Relaxed crystal structures

La4NiO8 (Cmmm), relaxed in r2SCAN+U:
{"group": "Cmmm", "cell": {"a": 5.307, "b": 12.716, "c": 5.315}, "sites": [["La", "4i", 0, 0.3674, 0], ["La", "4j", 0, 0.1336, 0.5], ["Ni", "2a", 0, 0, 0], ["O", "4i", 0, 0.157, 0], ["O", "4j", 0, 0.3123, 0.5], ["O", "8o", 0.2484, 0, 0.2373]]}

NiO(OH)2 (P212121), relaxed in r2SCAN+U:
{"group": "P2_12_12_1", "cell": {"a": 9.763, "b": 2.79, "c": 7.236}, "sites": [["Ni", "4a", 0.0824, 0.2899, 0.3725], ["O", "4a", 0.0996, 0.2744, 0.6256], ["O", "4a", 0.2074, 0.7891, 0.3582], ["O", "4a", 0.0444, 0.2881, 0.1199], ["H", "4a", 0.2664, 0.7755, 0.2414], ["H", "4a", 0.0647, 0.584, 0.6668]]}

K2NiO3 (Pnma), relaxed in r2SCAN+U:
{"group": "Pnma", "cell": {"a": 10.381, "b": 4.867, "c": 7.16}, "sites": [["Ni", "4a", 0, 0, 0], ["K", "4c", 0.2366, 0.25, 0.2663], ["K", "4c", 0.0533, 0.25, 0.6135], ["O", "4c", 0.9847, 0.25, 0.2057], ["O", "4c", 0.8889, 0.25, 0.8824], ["O", "4c", 0.1295, 0.25, 0.9318]]}

CaNiO3 (R-3), relaxed in r2SCAN+U:
{"group": "R-3", "cell": {"a": 5.099, "c": 14.883}, "sites": [["Ca", "6c", 0, 0, 0.3664], ["Ni", "6c", 0, 0, 0.1634], ["O", "18f", 0.3224, 0.0511, 0.2367]]}

SrNiO3 (Pbca), relaxed in r2SCAN+U:
{"group": "Pbca", "cell": {"a": 10.692, "b": 9.324, "c": 4.83}, "sites": [["Sr", "8c", 0.1265, 0.0829, 0.2534], ["Ni", "8c", 0.1225, 0.7501, 0.0949], ["O", "8c", 0.1224, 0.5976, 0.3474], ["O", "8c", 0.2378, 0.8259, 0.348], ["O", "8c", 0.0075, 0.8264, 0.3481]]}

SrNiO3 (P63/mmc), relaxed in r2SCAN+U:
{"group": "P6_3/mmc", "cell": {"a": 5.401, "c": 8.974}, "sites": [["Sr", "2a", 0, 0, 0], ["Sr", "2c", "1/3", "2/3", 0.25], ["Ni", "4f", "1/3", "2/3", 0.6152], ["O", "6g", 0.5, 0, 0], ["O", "6h", 0.8167, 0.6334, 0.25]]}
